Relaxed structures: P63/mmc VP(10-10) on P63/mmc Ru(10-11)

4 cells of VP(10-10) on 6 of Ru(10-11), with [1-210] along [01-1-1]; the film is strained by +4.2% and −2.8% in the plane and −0.3% along its normal. The learned potential PET-MAD placed the film on the substrate, for up to three pairs of terminations. DFT then relaxed up to 6 Å on each side of the interface, with the rest of the substrate held and the rest of the film rigid, and the same atoms of each slab alone.

The interface (40 P, 72 Ru and 40 V atoms), relaxed in r2SCAN+rVV10:
152
Lattice="-4.0487 4.8653 0 -8.0975 -9.7305 0 0 0 38.4" pbc="T T F"
Ru -10.798 -5.038 6.984
Ru -8.099 -5.038 6.984
Ru -5.4 -5.038 6.984
Ru -6.749 -0.173 6.984
Ru -4.05 -0.173 6.984
Ru -1.351 -0.173 6.984
Ru -9.447 -7.259 7.269
Ru -6.748 -7.259 7.269
Ru -8.098 -2.393 7.269
Ru -5.398 -2.393 7.269
Ru -2.699 -2.393 7.269
Ru -4.049 2.472 7.269
Ru -8.1 -8.813 8.941
Ru -9.449 -3.947 8.941
Ru -6.75 -3.947 8.941
Ru -4.051 -3.947 8.941
Ru -5.4 0.918 8.941
Ru -2.701 0.918 8.941
Ru -10.797 -6.187 9.245
Ru -8.098 -6.187 9.245
Ru -5.399 -6.187 9.245
Ru -6.748 -1.321 9.245
Ru -4.049 -1.321 9.245
Ru -1.35 -1.321 9.245
Ru -9.448 -7.674 10.994
Ru -6.749 -7.674 10.994
Ru -8.098 -2.809 10.994
Ru -5.399 -2.809 10.994
Ru -2.7 -2.809 10.994
Ru -4.049 2.057 10.994
Ru -9.448 -5.054 11.331
Ru -6.748 -5.054 11.331
Ru -8.098 -0.189 11.331
Ru -5.399 -0.188 11.331
Ru -2.7 -0.189 11.331
Ru -4.049 4.677 11.331
Ru -8.094 -6.55 13.028
Ru -9.439 -1.671 13.021
Ru -6.739 -1.67 13.038
Ru -4.056 -1.691 13.046
Ru -5.399 3.184 13.037
Ru -2.702 3.176 13.007
Ru -10.798 -3.928 13.345
Ru -1.358 0.945 13.344
Ru -8.085 -3.922 13.373
Ru -5.394 -3.928 13.362
Ru -6.743 0.943 13.397
Ru -4.06 0.92 13.377
Ru -9.474 -5.405 15.032
Ru -2.697 -0.526 15.048
Ru -4.053 4.314 15.023
Ru -6.739 -5.403 15.062
Ru -8.082 -0.536 15.104
Ru -5.398 -0.554 15.204
Ru -8.107 -7.675 15.417
Ru -9.448 -2.815 15.389
Ru -6.729 -2.804 15.413
Ru -2.687 2.058 15.387
Ru -4.035 -2.811 15.463
Ru -5.406 2.058 15.451
Ru -8.14 -4.384 17.049
Ru -1.281 0.574 17.122
Ru -10.788 -4.259 17.168
Ru -5.409 -4.294 17.16
Ru -4.064 0.569 17.16
Ru -2.729 -1.688 17.341
Ru -6.714 0.51 17.28
Ru -6.818 -6.593 17.367
Ru -9.396 -6.543 17.426
Ru -8.087 -1.735 17.378
Ru -3.882 3.279 17.353
Ru -5.333 -1.727 17.91
P -5.227 2.11 18.586
P -7.223 -3.395 18.798
P -5.467 -5.845 19.041
P -2.638 0.025 18.978
V -9.77 -3.244 19.463
V -2.241 2.234 19.513
V -7.834 -5.632 19.622
V -0.276 -0.227 19.575
V -7.307 -1.335 19.834
V -4.857 0.301 19.809
V -5.268 -3.809 19.912
V -2.982 -2.051 19.895
P -8.085 -7.821 20.431
P -10.134 -5.356 20.44
P -5.123 -1.708 20.731
P -7.098 0.706 20.747
P -3.534 1.337 21.445
P -6.618 -4.767 21.542
P -8.632 -2.353 21.484
P -1.508 -1.111 21.464
V -8.888 -4.478 22.345
V -3.292 3.461 22.315
V -6.855 -6.911 22.369
V -3.797 -0.782 22.437
V -1.258 1.021 22.363
V -5.821 1.639 22.446
V -4.321 -5.092 22.465
V -6.359 -2.64 22.451
P -9.127 -6.593 23.287
P -11.149 -4.162 23.286
P -4.063 -2.932 23.328
P -6.086 -0.501 23.332
P -5.583 -5.98 24.206
P -7.607 -3.548 24.206
P -2.546 0.101 24.206
P -4.57 2.534 24.206
V -7.86 -5.675 25.113
V -5.329 -3.851 25.113
V -9.884 -3.242 25.113
V -2.799 -2.026 25.113
V -7.353 -1.419 25.113
V -0.268 -0.203 25.113
V -4.824 0.407 25.113
V -2.292 2.23 25.113
P -8.114 -7.805 26.019
P -10.138 -5.372 26.019
P -5.077 -1.723 26.019
P -7.101 0.709 26.019
P -6.595 -4.763 26.9
P -8.62 -2.33 26.9
P -1.534 -1.114 26.9
P -3.559 1.319 26.9
V -6.827 -6.876 27.803
V -4.34 -5.082 27.803
V -8.851 -4.443 27.803
V -6.364 -2.649 27.803
V -3.791 -0.794 27.803
V -1.303 1 27.803
V -5.815 1.638 27.803
V -3.328 3.432 27.803
P -9.125 -6.588 28.631
P -11.15 -4.155 28.631
P -4.064 -2.939 28.631
P -6.089 -0.506 28.631
P -5.584 -5.978 29.718
P -7.608 -3.545 29.718
P -2.547 0.103 29.718
P -4.571 2.536 29.718
V -7.947 -5.746 30.387
V -5.241 -3.779 30.39
V -9.972 -3.313 30.387
V -2.886 -2.097 30.387
V -7.265 -1.346 30.39
V -0.18 -0.13 30.39
V -4.911 0.336 30.387
V -2.204 2.303 30.39
P -8.116 -7.801 31.471
P -10.14 -5.368 31.471
P -5.079 -1.719 31.471
P -7.104 0.714 31.471

The strained slab of P63/mmc VP(10-10) alone (40 P and 40 V atoms), relaxed in r2SCAN+rVV10:
80
Lattice="-4.0487 4.8653 0 -8.0975 -9.7305 0 0 0 25.92" pbc="T T F"
P -5.568 -5.982 6.625
P -7.592 -3.549 6.625
P -2.531 0.1 6.625
P -4.555 2.533 6.625
V -7.784 -5.631 7.65
V -5.375 -3.9 7.65
V -9.808 -3.198 7.65
V -2.723 -1.982 7.65
V -7.399 -1.467 7.65
V -0.314 -0.251 7.65
V -4.747 0.451 7.65
V -2.338 2.182 7.65
P -8.098 -7.806 8.38
P -10.122 -5.374 8.38
P -5.061 -1.725 8.38
P -7.086 0.708 8.38
P -6.579 -4.766 9.383
P -8.604 -2.333 9.383
P -1.518 -1.117 9.383
P -3.543 1.316 9.383
V -6.848 -6.906 10.254
V -4.287 -5.058 10.254
V -8.872 -4.473 10.254
V -6.311 -2.625 10.254
V -3.811 -0.824 10.254
V -1.25 1.024 10.254
V -5.836 1.608 10.254
V -3.275 3.457 10.254
P -9.11 -6.59 11.163
P -11.134 -4.157 11.163
P -4.049 -2.941 11.163
P -6.073 -0.508 11.163
P -5.567 -5.982 12.056
P -7.592 -3.55 12.056
P -2.531 0.099 12.056
P -4.555 2.532 12.056
V -7.845 -5.677 12.963
V -5.314 -3.853 12.963
V -9.869 -3.244 12.963
V -2.784 -2.028 12.963
V -7.338 -1.421 12.963
V -0.253 -0.204 12.963
V -4.808 0.405 12.963
V -2.277 2.228 12.963
P -8.098 -7.807 13.869
P -10.123 -5.374 13.869
P -5.062 -1.725 13.869
P -7.086 0.707 13.869
P -6.58 -4.765 14.75
P -8.604 -2.332 14.75
P -1.519 -1.116 14.75
P -3.543 1.317 14.75
V -6.812 -6.878 15.653
V -4.324 -5.084 15.653
V -8.836 -4.445 15.653
V -6.349 -2.651 15.653
V -3.775 -0.796 15.653
V -1.288 0.998 15.653
V -5.8 1.636 15.653
V -3.312 3.43 15.653
P -9.11 -6.59 16.481
P -11.134 -4.157 16.481
P -4.049 -2.941 16.481
P -6.074 -0.508 16.481
P -5.568 -5.98 17.568
P -7.593 -3.547 17.568
P -2.532 0.101 17.568
P -4.556 2.534 17.568
V -7.932 -5.748 18.237
V -5.226 -3.781 18.24
V -9.956 -3.315 18.237
V -2.871 -2.099 18.237
V -7.25 -1.348 18.24
V -0.165 -0.132 18.24
V -4.895 0.334 18.237
V -2.189 2.301 18.24
P -8.101 -7.803 19.321
P -10.125 -5.37 19.321
P -5.064 -1.721 19.321
P -7.088 0.711 19.321
